Relaxed surfaces of La2Ni2Cd (P4/mbm)

Miller indices refer to the conventional cell with roughly a = 7.6 Å, c = 3.8 Å. A slab's termination, or an adsorbate's site, needn't be the most stable one. Unless it was free, the lattice is the bulk crystal's, which may come from another functional.

A (201) slab (8 Cd, 16 La and 16 Ni atoms), relaxed in r2SCAN+rVV10:
40
Lattice="7.5472 0 0 0 10.7874 0 0 0 24.9922" pbc="T T F"
La 5.003 0.786 8.009
La 6.318 6.18 8.009
Ni 4.874 3.748 8.397
Ni 6.447 9.141 8.397
Cd 7.506 2.955 8.661
La 2.538 5.2 8.737
Cd 3.815 8.349 8.661
La 1.235 10.594 8.737
Ni 3.024 2.213 9.148
Ni 0.75 7.606 9.148
Ni 6.655 0.651 10.282
Ni 4.666 6.045 10.282
Cd 3.735 0.081 10.928
La 5.123 3.193 10.941
Cd 0.038 5.474 10.928
La 6.198 8.587 10.941
La 1.394 2.412 11.576
Ni 2.831 4.938 11.609
La 2.379 7.806 11.576
Ni 0.942 10.332 11.609
La 6.153 0.568 13.416
Ni 6.605 3.436 13.383
La 5.168 5.962 13.416
Ni 4.716 8.829 13.383
Cd 3.812 2.9 14.064
La 1.35 5.181 14.052
Cd 7.509 8.293 14.064
La 2.424 10.575 14.052
Ni 0.892 2.329 14.71
Ni 2.881 7.723 14.71
Ni 4.523 0.768 15.844
Ni 6.797 6.162 15.844
Cd 0.041 0.025 16.331
La 6.312 3.174 16.255
Cd 3.732 5.419 16.331
La 5.009 8.568 16.255
Ni 1.1 4.626 16.595
Ni 2.673 10.02 16.595
La 2.544 2.194 16.983
La 1.229 7.588 16.983

A (211) slab (20 Cd, 40 La and 40 Ni atoms), relaxed in r2SCAN+rVV10:
100
Lattice="10.7874 0 0 -5.2802 16.0287 0 0 0 28.3354" pbc="T T F"
Cd 10.681 0.026 8.117
La -0.061 7.05 8.707
La 2.42 14.942 8.737
La 5.077 5.936 9.028
Ni 7.908 7.2 9.022
La -2.963 13.877 8.975
Ni -0.379 15.238 9.048
La 0.568 3.131 9.152
Ni 3.454 3.55 9.237
Cd 8.239 4.509 9.178
La 3.272 11.07 9.176
Ni 6.091 11.507 9.202
Cd 0.138 12.478 9.222
La 5.889 2.038 9.437
Ni 4.764 13.533 9.433
Ni 8.835 1.615 9.471
La -2.178 10.005 9.489
Ni 2.026 5.454 9.616
Ni 0.673 9.78 9.614
Cd 2.817 0.908 10.19
Cd 5.587 8.957 10.332
Ni 7.527 0.341 11.143
Ni 6.072 4.305 11.104
La 2.467 7.84 11.217
Ni -0.536 8.337 11.202
Ni -1.99 12.327 11.159
La 5.191 15.82 11.257
Cd 0.128 5.399 11.625
La 7.839 6.768 11.585
Cd 2.871 13.37 11.603
La -0.21 14.784 11.589
La 3.216 3.961 11.794
Ni 4.937 6.451 11.761
La 5.939 12.004 11.756
Ni -3.112 14.459 11.779
Ni 0.692 2.446 11.926
Ni 3.437 10.484 11.958
La 8.617 2.937 12.071
La 0.568 10.946 12.143
Cd 5.561 1.815 12.827
Cd -2.513 9.836 12.863
La 2.433 0.684 13.693
La 5.187 8.706 13.717
Ni 10.29 1.172 13.794
Ni 8.95 5.257 13.826
Ni 2.259 9.16 13.794
Ni 0.866 13.235 13.892
La -0.24 7.67 14.127
La 2.535 15.678 14.107
La 5.974 4.879 14.208
Cd 2.867 6.275 14.168
La -2.081 12.9 14.229
Cd 5.621 14.289 14.168
Ni -0.412 15.344 14.443
Ni 3.475 3.389 14.541
Ni 7.571 7.292 14.509
Ni 6.231 11.378 14.541
La 0.547 3.844 14.618
La 3.301 11.865 14.642
Cd 8.247 2.714 15.472
Cd 0.173 10.735 15.509
La 5.166 1.604 16.192
La -2.883 9.612 16.264
Ni 2.297 2.066 16.378
Ni 5.042 10.103 16.41
La 2.518 8.589 16.541
La 10.583 0.546 16.579
Ni 0.797 6.099 16.574
Ni 3.566 14.12 16.557
Cd 5.606 7.15 16.71
La 0.664 13.794 16.747
Cd -2.417 15.208 16.733
La 8.683 5.782 16.75
Ni 6.27 4.213 17.133
La 3.267 4.71 17.118
La 6.05 12.758 17.079
Ni 7.724 0.223 17.177
Ni -0.338 8.244 17.231
Ni -1.793 12.209 17.192
Cd 0.148 3.593 18.004
Cd 2.918 11.642 18.146
Ni 5.061 2.77 18.721
Ni 3.708 7.096 18.719
La 7.912 2.544 18.847
La -0.155 10.512 18.899
Ni -3.101 10.935 18.864
Ni -4.31 15.045 18.902
Cd 5.596 0.072 19.113
Ni 10.43 1.043 19.133
Ni 2.28 9 19.099
La 2.462 1.48 19.159
Cd -2.505 8.041 19.158
La 5.166 9.419 19.184
Ni 8.613 5.35 19.314
La 0.657 6.613 19.307
Ni 0.833 13.341 19.288
La 3.417 14.701 19.36
La 5.795 5.5 19.628
La -1.966 13.636 19.598
Cd 5.841 12.524 20.219

A (310) slab (16 Cd, 32 La and 32 Ni atoms), relaxed in r2SCAN+rVV10:
80
Lattice="3.8538 0 0 0 23.8663 0 0 0 33.6147" pbc="T T F"
La 1.927 13.777 7.961
La 1.927 9.739 8.133
La 1.927 23.75 8.22
Cd 0 4.797 8.44
Cd 0 16.729 8.53
Ni 0 7.665 8.666
Ni 0 21.931 8.651
La 1.927 19.707 8.782
Ni 0 2.035 8.883
Ni 0 11.808 9.006
Ni 0 14.215 9.868
Ni 0 0.078 10.302
La 1.927 6.815 10.448
La 1.927 2.87 10.546
Ni 0 18.619 10.649
Cd 0 9.53 10.837
La 1.927 16.248 11.104
Cd 0 21.336 11.073
La 1.927 12.269 11.245
Ni 0 4.792 11.655
La 1.927 23.584 12.539
Ni 0 7.088 12.622
La 1.927 19.45 12.945
Ni 0 17.28 12.983
Cd 0 14.319 13.173
Cd 0 2.452 13.323
Ni 0 11.352 13.286
La 1.927 9.101 13.609
La 1.927 5.167 13.808
Ni 0 21.569 13.768
Ni 0 23.818 14.753
La 1.927 16.331 15.091
La 1.927 12.447 15.224
Cd 0 7.236 15.642
Ni 0 10.196 15.561
Ni 0 4.171 15.734
Cd 0 19.075 15.681
La 1.927 1.834 15.963
La 1.927 21.83 16.001
Ni 0 14.398 16.258
Ni 0 16.628 17.357
La 1.927 9.196 17.614
La 1.927 5.326 17.652
Ni 0 2.989 17.88
Cd 0 11.951 17.934
Cd 0 23.791 17.973
Ni 0 20.83 18.054
La 1.927 18.579 18.391
La 1.927 14.695 18.523
Ni 0 7.208 18.862
La 1.927 1.993 19.807
Ni 0 9.458 19.846
La 1.927 21.925 20.006
Cd 0 4.708 20.292
Ni 0 19.675 20.328
Cd 0 16.707 20.442
Ni 0 13.746 20.632
La 1.927 11.576 20.67
Ni 0 0.072 20.992
La 1.927 7.443 21.076
Ni 0 2.367 21.96
La 1.927 18.757 22.37
Cd 0 9.69 22.541
La 1.927 14.778 22.511
Cd 0 21.496 22.777
Ni 0 12.407 22.966
La 1.927 4.29 23.069
La 1.927 0.345 23.167
Ni 0 7.082 23.313
Ni 0 16.811 23.747
Ni 0 19.219 24.608
Ni 0 5.125 24.732
La 1.927 11.319 24.833
Ni 0 23.361 24.949
Ni 0 9.095 24.964
Cd 0 14.297 25.084
Cd 0 2.363 25.174
La 1.927 7.276 25.395
La 1.927 21.287 25.482
La 1.927 17.249 25.654

A (210) slab (16 Cd, 32 La and 32 Ni atoms), relaxed in r2SCAN+rVV10:
80
Lattice="3.8538 0 0 0 33.752 0 0 0 29.1408" pbc="T T F"
Cd 0 31.75 7.927
La 1.927 27.201 8.296
La 1.927 10.142 8.635
Ni 0 29.214 8.705
Ni 0 25.52 9.086
La 1.927 17.739 9.22
La 1.927 13.974 9.301
La 1.927 0.66 9.356
Ni 0 8.304 9.408
La 1.927 23.405 9.441
Ni 0 12.207 9.552
Cd 0 20.54 9.56
La 1.927 6.329 9.737
Cd 0 3.491 9.792
La 1.927 30.42 10.215
Ni 0 15.83 10.295
Ni 0 27.656 10.486
Ni 0 10.282 10.733
Ni 0 32.587 10.7
Ni 0 18.175 11.198
Ni 0 1.203 11.308
Ni 0 22.562 11.469
Cd 0 25.259 11.573
Ni 0 5.408 11.857
Cd 0 8.017 11.963
Cd 0 13.463 12.046
La 1.927 20.301 12.184
La 1.927 3.309 12.424
La 1.927 16.358 12.615
La 1.927 10.703 12.669
La 1.927 27.677 12.734
Cd 0 30.527 12.923
La 1.927 33.279 12.956
La 1.927 23.622 13.598
Ni 0 21.467 14.039
Ni 0 4.452 14.241
La 1.927 6.609 14.198
Ni 0 25.822 14.245
Cd 0 18.564 14.346
Ni 0 8.891 14.471
Ni 0 11.36 14.669
Cd 0 1.687 14.795
La 1.927 13.642 14.942
Ni 0 15.799 14.899
Ni 0 28.181 14.896
Ni 0 32.536 15.102
La 1.927 30.382 15.542
La 1.927 20.724 16.185
Cd 0 23.476 16.218
La 1.927 26.327 16.407
La 1.927 3.894 16.526
La 1.927 9.548 16.471
La 1.927 16.943 16.717
La 1.927 33.702 16.957
Cd 0 6.789 17.095
Cd 0 12.234 17.177
Ni 0 14.843 17.284
Cd 0 28.745 17.568
Ni 0 31.441 17.672
Ni 0 19.048 17.833
Ni 0 2.077 17.943
Ni 0 9.97 18.408
Ni 0 21.416 18.44
Ni 0 26.347 18.655
Ni 0 4.422 18.846
La 1.927 23.584 18.926
Cd 0 16.76 19.349
La 1.927 13.922 19.404
Ni 0 8.045 19.589
Cd 0 33.463 19.58
Ni 0 11.948 19.733
La 1.927 30.599 19.7
La 1.927 6.278 19.84
La 1.927 19.591 19.785
La 1.927 2.513 19.921
Ni 0 28.483 20.055
Ni 0 24.789 20.436
La 1.927 10.109 20.506
La 1.927 26.803 20.844
Cd 0 22.253 21.213

A (211) slab (10 Cd, 20 La and 20 Ni atoms), relaxed in r2SCAN+rVV10 with the first 16 atoms held:
50
Lattice="8.4742 0 0 -3.5052 10.202 0 0 0 27.5153" pbc="T T F"
Cd 3.216 6.928 12.078
La 5.282 4.379 12.898
Ni 5.756 1.444 12.97
Ni -1.11 9.008 13.05
Cd -0.144 2.982 13.348
La 4.511 9.817 13.269
La 0.169 6.349 13.426
Ni 5.79 7.158 13.645
Ni 2.429 4.52 13.725
La 2.903 1.585 13.797
Cd 1.464 9.238 14.617
La 3.53 6.688 15.437
Ni 4.004 3.753 15.51
Ni 0.643 1.115 15.589
La 6.264 1.925 15.808
Cd 6.577 5.291 15.887
La -3.385 10.148 7.89
La -0.526 5.169 8.214
Ni 5.84 7.425 8.207
La 3.679 1.808 8.348
Ni 2.299 4.376 8.402
Cd -0.206 8.613 8.362
La 2.91 7.201 8.652
Ni 0.98 2.422 8.762
Ni 2.212 9.964 8.78
Cd 4.914 4.682 9.503
Ni 0.661 6.624 10.301
Ni 4.006 9.315 10.339
La 7.001 2.083 10.391
Cd 1.611 0.673 10.787
La -2.226 7.513 10.764
Ni -0.991 4.86 10.948
La 1.923 4.054 10.965
Ni 4.182 2.156 11.104
La 1.154 9.473 11.281
La -1.578 8.671 15.917
La 1.17 3.882 16.252
Ni 0.72 6.861 16.343
Ni 4.011 9.529 16.36
Cd 3.237 1.315 17.315
Ni 2.339 6.04 18.034
La 1.771 8.966 18.027
Ni -1.075 3.523 18.096
Ni 5.897 1.594 18.344
La 4.602 4.165 18.347
Cd 4.854 7.577 18.308
Ni -1.166 8.996 18.449
La 0.201 0.753 18.517
La -0.544 6.21 18.761
Cd 1.468 3.75 19.392

A (210) slab (8 Cd, 16 La and 16 Ni atoms), relaxed in r2SCAN+rVV10 with the first 15 atoms held:
40
Lattice="3.8538 0 0 0 16.876 0 0 0 28.7454" pbc="T T F"
La 1.927 3.271 12.285
La 1.927 10.723 12.778
Cd 0 13.501 12.883
La 1.927 16.279 12.987
La 1.927 6.855 13.48
Ni 0 4.667 14.069
Ni 0 8.939 14.175
Cd 0 1.688 14.57
Ni 0 11.312 14.966
Ni 0 15.584 15.072
La 1.927 13.396 15.661
La 1.927 3.973 16.153
Cd 0 6.75 16.258
La 1.927 9.528 16.363
La 1.927 0.105 16.855
Cd 0 14.876 7.936
La 1.927 10.197 8.337
Ni 0 12.311 8.59
Ni 0 8.471 8.956
La 1.927 0.605 9.391
La 1.927 6.348 9.441
Cd 0 3.474 9.675
La 1.927 13.445 10.178
Ni 0 10.826 10.442
Ni 0 15.665 10.721
Ni 0 1.181 11.334
Cd 0 8.396 11.431
Ni 0 5.62 11.49
Ni 0 14.713 17.619
Ni 0 2.241 17.736
Cd 0 11.839 17.833
Ni 0 4.669 18.287
Ni 0 9.198 18.406
La 1.927 6.741 19.114
Cd 0 0.073 19.482
La 1.927 2.894 19.646
La 1.927 14.146 19.707
Ni 0 12.273 20.31
Ni 0 8.242 20.492
La 1.927 10.291 20.528

A (110) slab (6 Cd, 12 La and 12 Ni atoms), relaxed in r2SCAN+rVV10 with the first 12 atoms held:
30
Lattice="3.8538 0 0 0 10.6733 0 0 0 31.0111" pbc="T T F"
Ni 0 8.005 12.518
La 1.927 2.668 13.157
Cd 0 0 13.936
Cd 0 5.337 13.936
La 1.927 8.005 14.715
Ni 0 2.668 15.354
La 1.927 0.779 16.604
La 1.927 4.558 16.604
Ni 0 6.755 16.604
Ni 0 9.255 16.604
Ni 0 2.668 17.854
La 1.927 8.005 18.493
La 1.927 8.005 7.892
Cd 0 5.398 8.756
Cd 0 10.612 8.756
La 1.927 2.668 9.375
Ni 0 8.005 9.792
Ni 0 1.443 11.14
Ni 0 3.893 11.14
La 1.927 6.14 11.293
La 1.927 9.87 11.293
Cd 0 5.391 19.351
Cd 0 10.619 19.351
La 1.927 2.668 20.013
Ni 0 8.005 20.527
Ni 0 1.464 21.647
Ni 0 3.872 21.647
La 1.927 6.004 22.135
La 1.927 10.006 22.135
Ni 0 8.005 22.788

A (221) slab (10 Cd, 20 La and 20 Ni atoms), relaxed in r2SCAN+rVV10 with the first 19 atoms held:
50
Lattice="10.6733 0 0 5.3367 9.3749 0 0 0 26.0374" pbc="T T F"
Cd 5.337 0.131 11.18
Cd 10.673 0.131 11.18
Ni 3.919 4.818 11.18
Ni 12.091 4.818 11.18
La 2.668 2.158 11.636
Ni 8.005 4.106 12.208
La 6.116 6.402 12.276
La 9.894 6.402 12.276
Ni 8.005 8.698 12.345
La 8.005 1.271 12.917
Cd 5.337 3.299 13.373
Cd 10.673 3.299 13.373
Ni 12.091 7.986 13.373
Ni 14.592 7.986 13.373
La 13.342 5.327 13.83
Ni 8.005 7.275 14.401
La 0.779 0.196 14.47
La 4.558 0.196 14.47
Ni 2.668 2.492 14.539
La 6.125 0.223 7.952
La 9.885 0.223 7.952
Ni 8.005 2.106 8.111
Ni 13.342 7.343 8.204
La 2.668 4.324 8.585
Cd 5.243 6.44 9.086
Cd 10.767 6.44 9.086
Ni 1.443 1.577 9.18
Ni 3.893 1.577 9.18
La 8.005 8.39 9.502
Ni 8.005 0.84 10.112
La 6.125 3.303 10.052
La 9.885 3.303 10.052
Ni 8.005 5.638 10.201
La 13.342 7.502 10.789
La 8.005 4.412 14.943
Cd 5.311 6.475 15.682
Cd 10.699 6.475 15.682
Ni 6.748 1.788 15.765
Ni 9.261 1.788 15.765
La 13.342 8.453 16.089
Ni 13.342 5.631 16.4
Ni 2.668 0.953 16.571
La 4.49 3.393 16.674
La 11.52 3.393 16.674
Ni 6.808 4.815 17.28
Ni 9.202 4.815 17.28
La 8.005 7.488 17.338
Cd 5.201 0.324 17.585
Cd 10.809 0.324 17.585
La 8.005 2.411 18.145
